Relaxed structures from a DFT study of 1,2,4-triazole adsorbed on β-Si3N4(0001) with 6.0 F and 6.0 NH per nm²

They can include metastable forms and reference structures, such as a clean host or a free molecule. Learned potentials proposed many of the starting structures, and made any amorphous part.

A slab (C2F9H30N63Si45), relaxed in r2SCAN+rVV10 with the first 60 atoms held:
149
Lattice="13.1581 0 0 -6.5791 11.3953 0 0 0 29" pbc="T T F"
H 10.907 0.976 5
H 6.859 1.361 5
H 1.971 1.461 5
H 4.328 4.775 5
H 0.28 5.159 5
H 8.55 5.26 5
H -2.251 8.573 5
H 6.859 8.957 5
H 1.971 9.058 5
H 4.546 1.866 5.36
H -0.657 2.727 5.36
H 9.268 3.005 5.359
H -2.033 5.664 5.36
H 5.922 6.525 5.36
H 2.689 6.803 5.359
H 4.546 9.463 5.36
H -0.657 10.323 5.36
H -3.89 10.602 5.359
N 8.772 0 6.197
Si 10.487 0.212 6.197
Si 7.731 1.379 6.197
Si 1.52 2.207 6.197
N -0.203 2.392 6.197
N 4.609 2.426 6.197
N 8.752 2.779 6.197
N 2.193 3.798 6.197
Si 3.908 4.011 6.197
Si 1.152 5.177 6.197
Si 8.099 6.006 6.197
N -1.97 6.225 6.197
N 6.376 6.191 6.197
N 2.173 6.577 6.197
N -4.386 7.597 6.197
Si -2.672 7.809 6.197
Si 7.731 8.975 6.197
Si 1.52 9.804 6.197
N -0.203 9.989 6.197
N 4.609 10.023 6.197
N -4.406 10.375 6.197
N 4.386 0 7.649
N 10.985 1.02 7.649
N 1.97 1.372 7.649
N 6.782 1.406 7.649
Si 5.059 1.591 7.649
Si -1.152 2.42 7.649
Si 9.251 3.586 7.649
N -2.193 3.799 7.649
N 4.406 4.818 7.649
N 0.203 5.205 7.649
N 8.549 5.171 7.649
Si -1.52 5.389 7.649
Si 5.427 6.218 7.649
Si 2.672 7.384 7.649
N 4.386 7.597 7.649
N -2.173 8.617 7.649
N 1.97 8.969 7.649
N 6.782 9.003 7.649
Si 5.059 9.188 7.649
Si -1.152 10.017 7.649
Si -3.908 11.183 7.649
N 8.773 0.001 9.105
Si 10.49 0.203 9.094
Si 7.739 1.386 9.093
Si 1.505 2.21 9.096
N -0.221 2.388 9.106
N 4.619 2.414 9.105
N 8.754 2.794 9.101
N 2.19 3.798 9.106
Si 3.908 3.999 9.092
Si 1.159 5.185 9.092
Si 8.089 6.009 9.092
N -1.956 6.215 9.1
N 6.361 6.184 9.103
N 2.177 6.592 9.102
N -4.384 7.597 9.105
Si -2.667 7.797 9.093
Si 7.741 8.982 9.092
Si 1.509 9.809 9.092
N -0.22 9.985 9.105
N 4.622 10.013 9.103
N -4.402 10.392 9.107
N 10.955 1.023 10.54
N 1.978 1.399 10.546
N 6.795 1.377 10.54
N 4.37 4.822 10.536
N 0.214 5.186 10.54
N 8.567 5.194 10.536
N -2.197 8.613 10.543
N 1.993 8.995 10.535
N 6.796 8.967 10.536
Si 5.078 1.589 10.573
Si -1.164 2.408 10.578
Si 9.243 3.601 10.567
Si -1.506 5.384 10.564
Si 5.415 6.2 10.568
Si 2.671 7.405 10.562
Si 5.08 9.181 10.564
Si -1.163 10.002 10.573
Si -3.919 11.203 10.575
N 4.384 0 10.674
N 10.962 3.8 10.657
N 4.39 7.594 10.66
N 4.61 2.498 11.947
N 8.703 2.742 11.946
N 6.431 6.149 11.946
N -1.993 6.273 11.946
N 2.128 6.546 11.938
N -0.141 9.952 11.947
N 4.606 10.079 11.938
N -4.469 10.338 11.948
Si 10.47 0.216 11.98
Si 7.735 1.355 11.982
Si 1.523 2.224 11.992
N -0.16 2.385 11.963
Si 3.882 4.025 11.982
Si 1.161 5.162 11.975
Si 8.116 6.013 11.981
Si -2.698 7.814 11.982
Si 7.726 8.946 11.982
Si 1.546 9.815 11.981
N 2.188 3.801 12.136
N 8.768 7.593 12.137
N 2.196 11.394 12.134
H -2.18 5.664 12.736
H 4.631 1.974 12.813
H -0.636 2.693 12.813
H 9.196 3.004 12.793
H 5.963 6.377 12.814
H 2.582 6.821 12.8
H 4.65 9.563 12.808
H -0.603 10.215 12.809
H -4.044 10.635 12.818
F 10.943 1.015 13.27
F 6.775 1.328 13.256
F 2.036 1.402 13.258
F 4.341 4.87 13.254
F 0.238 5.193 13.278
F 8.622 5.201 13.255
F -2.229 8.644 13.263
F 6.767 8.926 13.256
F 2.038 8.993 13.257
N -2.031 3.664 14.5
H -1.109 5.474 14.724
H 9.753 2.177 15.059
N -1.865 4.889 15.05
C 10.135 3.171 15.229
C -2.737 5.067 16.055
N 9.666 3.996 16.195
H -2.784 5.97 16.643

A slab (C2F9H30N63Si45), relaxed in r2SCAN+rVV10 with the first 60 atoms held:
149
Lattice="13.1581 0 0 -6.5791 11.3953 0 0 0 29" pbc="T T F"
H 10.907 0.976 5
H 6.859 1.361 5
H 1.971 1.461 5
H 4.328 4.775 5
H 0.28 5.159 5
H 8.55 5.26 5
H -2.251 8.573 5
H 6.859 8.957 5
H 1.971 9.058 5
H 4.546 1.866 5.36
H -0.657 2.727 5.36
H 9.268 3.005 5.359
H -2.033 5.664 5.36
H 5.922 6.525 5.36
H 2.689 6.803 5.359
H 4.546 9.463 5.36
H -0.657 10.323 5.36
H -3.89 10.602 5.359
N 8.772 0 6.197
Si 10.487 0.212 6.197
Si 7.731 1.379 6.197
Si 1.52 2.207 6.197
N -0.203 2.392 6.197
N 4.609 2.426 6.197
N 8.752 2.779 6.197
N 2.193 3.798 6.197
Si 3.908 4.011 6.197
Si 1.152 5.177 6.197
Si 8.099 6.006 6.197
N -1.97 6.225 6.197
N 6.376 6.191 6.197
N 2.173 6.577 6.197
N -4.386 7.597 6.197
Si -2.672 7.809 6.197
Si 7.731 8.975 6.197
Si 1.52 9.804 6.197
N -0.203 9.989 6.197
N 4.609 10.023 6.197
N -4.406 10.375 6.197
N 4.386 0 7.649
N 10.985 1.02 7.649
N 1.97 1.372 7.649
N 6.782 1.406 7.649
Si 5.059 1.591 7.649
Si -1.152 2.42 7.649
Si 9.251 3.586 7.649
N -2.193 3.799 7.649
N 4.406 4.818 7.649
N 0.203 5.205 7.649
N 8.549 5.171 7.649
Si -1.52 5.389 7.649
Si 5.427 6.218 7.649
Si 2.672 7.384 7.649
N 4.386 7.597 7.649
N -2.173 8.617 7.649
N 1.97 8.969 7.649
N 6.782 9.003 7.649
Si 5.059 9.188 7.649
Si -1.152 10.017 7.649
Si -3.908 11.183 7.649
N 8.772 0.002 9.105
Si 10.489 0.202 9.092
Si 7.74 1.39 9.095
Si 1.507 2.21 9.094
N -0.219 2.385 9.101
N 4.621 2.414 9.107
N 8.757 2.796 9.105
N 2.192 3.797 9.106
Si 3.908 3.998 9.092
Si 1.159 5.184 9.092
Si 8.089 6.008 9.093
N -1.957 6.216 9.102
N 6.36 6.185 9.103
N 2.175 6.592 9.103
N -4.386 7.596 9.105
Si -2.669 7.798 9.093
Si 7.74 8.982 9.092
Si 1.509 9.81 9.092
N -0.22 9.986 9.105
N 4.621 10.013 9.102
N -4.402 10.392 9.106
N 10.96 1.021 10.538
N 1.981 1.396 10.544
N 6.801 1.387 10.546
N 4.367 4.825 10.536
N 0.215 5.178 10.538
N 8.566 5.193 10.54
N -2.205 8.619 10.541
N 1.991 8.998 10.536
N 6.794 8.97 10.536
Si 5.083 1.59 10.575
Si -1.165 2.409 10.565
Si 9.246 3.601 10.577
Si -1.503 5.386 10.567
Si 5.41 6.205 10.564
Si 2.663 7.404 10.566
Si 5.077 9.181 10.563
Si -1.163 10.001 10.573
Si -3.914 11.201 10.573
N 4.387 0.002 10.675
N -2.191 3.8 10.656
N 4.382 7.596 10.66
N -0.152 2.384 11.945
N 4.608 2.5 11.948
N 6.425 6.164 11.938
N -1.977 6.283 11.947
N 2.114 6.548 11.944
N -0.141 9.951 11.947
N 4.606 10.08 11.938
N -4.468 10.339 11.947
Si 10.469 0.217 11.979
Si 7.745 1.366 11.991
Si 1.533 2.227 11.983
N 8.725 2.744 11.963
Si 3.884 4.029 11.982
Si 1.15 5.159 11.982
Si 8.109 6.017 11.979
Si -2.694 7.815 11.983
Si 7.728 8.947 11.981
Si 1.546 9.819 11.981
N 8.776 0.002 12.135
N 2.191 3.803 12.139
N 8.77 7.594 12.135
H 4.652 1.982 12.817
H -0.61 2.788 12.755
H 9.247 2.987 12.807
H -2.001 5.72 12.791
H 5.957 6.389 12.807
H 2.547 6.841 12.811
H 4.626 9.555 12.803
H -0.606 10.2 12.812
H -4.01 10.608 12.809
F 10.953 1.011 13.27
F 6.774 1.334 13.258
F 2.018 1.408 13.266
F 4.346 4.868 13.257
F 0.205 5.142 13.265
F 8.565 5.207 13.269
F -2.237 8.657 13.259
F 6.771 8.93 13.258
F 2.045 8.998 13.255
N 10.851 3.735 14.543
H -0.998 2.075 14.929
H -3.069 5.687 15.03
C -1.349 3.067 15.165
C -2.367 4.898 15.249
N -0.872 3.806 16.178
N -1.513 4.989 16.252
H -0.138 3.59 16.831

A slab (C2F9H30N63Si45), relaxed in r2SCAN+rVV10 with the first 60 atoms held:
149
Lattice="13.1581 0 0 -6.5791 11.3953 0 0 0 29" pbc="T T F"
H 10.907 0.976 5
H 6.859 1.361 5
H 1.971 1.461 5
H 4.328 4.775 5
H 0.28 5.159 5
H 8.55 5.26 5
H -2.251 8.573 5
H 6.859 8.957 5
H 1.971 9.058 5
H 4.546 1.866 5.36
H -0.657 2.727 5.36
H 9.268 3.005 5.359
H -2.033 5.664 5.36
H 5.922 6.525 5.36
H 2.689 6.803 5.359
H 4.546 9.463 5.36
H -0.657 10.323 5.36
H -3.89 10.602 5.359
N 8.772 0 6.197
Si 10.487 0.212 6.197
Si 7.731 1.379 6.197
Si 1.52 2.207 6.197
N -0.203 2.392 6.197
N 4.609 2.426 6.197
N 8.752 2.779 6.197
N 2.193 3.798 6.197
Si 3.908 4.011 6.197
Si 1.152 5.177 6.197
Si 8.099 6.006 6.197
N -1.97 6.225 6.197
N 6.376 6.191 6.197
N 2.173 6.577 6.197
N -4.386 7.597 6.197
Si -2.672 7.809 6.197
Si 7.731 8.975 6.197
Si 1.52 9.804 6.197
N -0.203 9.989 6.197
N 4.609 10.023 6.197
N -4.406 10.375 6.197
N 4.386 0 7.649
N 10.985 1.02 7.649
N 1.97 1.372 7.649
N 6.782 1.406 7.649
Si 5.059 1.591 7.649
Si -1.152 2.42 7.649
Si 9.251 3.586 7.649
N -2.193 3.799 7.649
N 4.406 4.818 7.649
N 0.203 5.205 7.649
N 8.549 5.171 7.649
Si -1.52 5.389 7.649
Si 5.427 6.218 7.649
Si 2.672 7.384 7.649
N 4.386 7.597 7.649
N -2.173 8.617 7.649
N 1.97 8.969 7.649
N 6.782 9.003 7.649
Si 5.059 9.188 7.649
Si -1.152 10.017 7.649
Si -3.908 11.183 7.649
N 8.771 0.002 9.104
Si 10.488 0.203 9.092
Si 7.739 1.388 9.094
Si 1.51 2.21 9.092
N -0.217 2.387 9.103
N 4.62 2.414 9.106
N 8.754 2.796 9.102
N 2.192 3.799 9.106
Si 3.909 3.999 9.092
Si 1.158 5.185 9.092
Si 8.089 6.009 9.093
N -1.956 6.212 9.105
N 6.36 6.186 9.102
N 2.175 6.593 9.103
N -4.384 7.596 9.105
Si -2.666 7.796 9.096
Si 7.741 8.982 9.092
Si 1.508 9.81 9.092
N -0.22 9.983 9.106
N 4.622 10.015 9.103
N -4.401 10.391 9.105
N 10.953 1.025 10.537
N 1.995 1.398 10.538
N 6.797 1.381 10.542
N 4.369 4.827 10.535
N 0.213 5.178 10.541
N 8.562 5.193 10.539
N -2.198 8.608 10.547
N 1.994 9 10.536
N 6.796 8.973 10.537
Si 5.079 1.586 10.572
Si -1.166 2.407 10.565
Si 9.243 3.602 10.569
Si -1.508 5.385 10.578
Si 5.411 6.208 10.563
Si 2.669 7.409 10.562
Si 5.081 9.188 10.567
Si -1.162 9.995 10.576
Si -3.912 11.198 10.572
N 10.963 3.796 10.657
N 4.386 7.602 10.659
N -2.191 11.391 10.674
N -0.147 2.363 11.942
N 4.609 2.497 11.946
N 8.711 2.74 11.948
N 6.424 6.167 11.938
N 2.126 6.547 11.937
N -0.138 9.951 11.949
N 4.613 10.092 11.944
N -4.468 10.341 11.947
Si 10.469 0.226 11.982
Si 7.737 1.357 11.986
Si 1.539 2.22 11.978
Si 3.888 4.027 11.98
Si 1.163 5.161 11.971
Si 8.108 6.018 11.981
N -1.987 6.264 11.966
Si -2.69 7.803 11.992
Si 7.731 8.946 11.982
Si 1.549 9.817 11.983
N 8.776 0.001 12.139
N 2.192 3.8 12.135
N 8.771 7.593 12.135
H 4.654 1.981 12.816
H -0.641 2.554 12.806
H 9.246 2.966 12.78
H -2.081 5.681 12.8
H 5.959 6.406 12.805
H 2.555 6.842 12.805
H 4.643 9.57 12.811
H -0.605 10.182 12.817
H -4.001 10.602 12.807
F 10.94 1.061 13.256
F 6.774 1.337 13.257
F 2.019 1.411 13.268
F 4.346 4.862 13.259
F 0.246 5.177 13.282
F 8.552 5.201 13.269
F -2.234 8.662 13.256
F 6.77 8.927 13.255
F 2.049 8.992 13.253
N -2.261 4.041 14.503
H -0.238 3.932 14.75
H 8.914 3.594 15.035
N -1.125 3.559 15.056
C 9.964 3.423 15.214
C -1.42 2.704 16.05
N 10.431 2.588 16.174
H -0.67 2.198 16.637

A slab (C2F9H30N63Si45), relaxed in r2SCAN+rVV10 with the first 60 atoms held:
149
Lattice="13.1581 0 0 -6.5791 11.3953 0 0 0 29" pbc="T T F"
H 10.907 0.976 5
H 6.859 1.361 5
H 1.971 1.461 5
H 4.328 4.775 5
H 0.28 5.159 5
H 8.55 5.26 5
H -2.251 8.573 5
H 6.859 8.957 5
H 1.971 9.058 5
H 4.546 1.866 5.36
H -0.657 2.727 5.36
H 9.268 3.005 5.359
H -2.033 5.664 5.36
H 5.922 6.525 5.36
H 2.689 6.803 5.359
H 4.546 9.463 5.36
H -0.657 10.323 5.36
H -3.89 10.602 5.359
N 8.772 0 6.197
Si 10.487 0.212 6.197
Si 7.731 1.379 6.197
Si 1.52 2.207 6.197
N -0.203 2.392 6.197
N 4.609 2.426 6.197
N 8.752 2.779 6.197
N 2.193 3.798 6.197
Si 3.908 4.011 6.197
Si 1.152 5.177 6.197
Si 8.099 6.006 6.197
N -1.97 6.225 6.197
N 6.376 6.191 6.197
N 2.173 6.577 6.197
N -4.386 7.597 6.197
Si -2.672 7.809 6.197
Si 7.731 8.975 6.197
Si 1.52 9.804 6.197
N -0.203 9.989 6.197
N 4.609 10.023 6.197
N -4.406 10.375 6.197
N 4.386 0 7.649
N 10.985 1.02 7.649
N 1.97 1.372 7.649
N 6.782 1.406 7.649
Si 5.059 1.591 7.649
Si -1.152 2.42 7.649
Si 9.251 3.586 7.649
N -2.193 3.799 7.649
N 4.406 4.818 7.649
N 0.203 5.205 7.649
N 8.549 5.171 7.649
Si -1.52 5.389 7.649
Si 5.427 6.218 7.649
Si 2.672 7.384 7.649
N 4.386 7.597 7.649
N -2.173 8.617 7.649
N 1.97 8.969 7.649
N 6.782 9.003 7.649
Si 5.059 9.188 7.649
Si -1.152 10.017 7.649
Si -3.908 11.183 7.649
N 8.772 0 9.104
Si 10.488 0.202 9.092
Si 7.737 1.385 9.093
Si 1.51 2.211 9.092
N -0.218 2.388 9.102
N 4.622 2.415 9.106
N 8.755 2.794 9.103
N 2.193 3.798 9.105
Si 3.911 3.999 9.093
Si 1.16 5.183 9.092
Si 8.088 6.011 9.092
N -1.957 6.215 9.104
N 6.36 6.186 9.105
N 2.175 6.593 9.104
N -4.385 7.598 9.104
Si -2.669 7.8 9.093
Si 7.739 8.983 9.092
Si 1.509 9.807 9.092
N -0.219 9.983 9.104
N 4.621 10.013 9.105
N -4.403 10.391 9.104
N 10.95 1.029 10.534
N 1.992 1.397 10.537
N 6.794 1.372 10.538
N 4.366 4.829 10.534
N 0.214 5.17 10.537
N 8.573 5.198 10.536
N -2.206 8.625 10.537
N 1.993 8.994 10.537
N 6.794 8.969 10.537
Si 5.075 1.593 10.582
Si -1.166 2.409 10.565
Si 9.243 3.604 10.567
Si -1.503 5.388 10.569
Si 5.415 6.203 10.571
Si 2.664 7.4 10.57
Si 5.078 9.185 10.571
Si -1.162 10.005 10.571
Si -3.912 11.198 10.571
N 4.387 0.001 10.671
N -2.195 3.801 10.668
N 4.385 7.597 10.675
N -0.146 2.363 11.938
N 8.693 2.744 11.943
N 6.438 6.149 11.945
N -1.966 6.298 11.945
N 2.105 6.542 11.945
N -0.141 9.956 11.947
N 4.617 10.098 11.946
N -4.465 10.339 11.946
Si 10.468 0.229 11.979
Si 7.732 1.35 11.977
Si 1.539 2.217 11.977
N 4.613 2.5 11.952
Si 3.888 4.024 11.98
Si 1.149 5.147 11.981
Si 8.124 6.016 11.981
Si -2.692 7.827 11.982
Si 7.729 8.948 11.982
Si 1.546 9.815 11.981
N 2.192 3.795 12.142
N -4.385 7.596 12.135
N 2.198 11.394 12.131
H -0.616 2.595 12.804
H 9.145 3.02 12.805
H -1.95 5.771 12.81
H 5.971 6.376 12.815
H 2.568 6.811 12.804
H 4.642 9.574 12.812
H -0.603 10.23 12.806
H -4.01 10.615 12.808
H 4.624 2.019 12.855
F 4.329 4.905 13.238
F 10.927 1.072 13.254
F 6.79 1.328 13.26
F 1.99 1.388 13.262
F 0.195 5.124 13.262
F 8.623 5.194 13.255
F -2.232 8.665 13.257
F 6.77 8.926 13.256
F 2.048 8.996 13.255
N 4.44 2.329 14.946
H 6.502 2.867 15.205
H 2.354 2.591 15.369
C 3.383 2.87 15.526
C 5.473 3.041 15.474
N 5.123 3.976 16.337
N 3.778 3.848 16.354
H 3.223 4.453 16.936
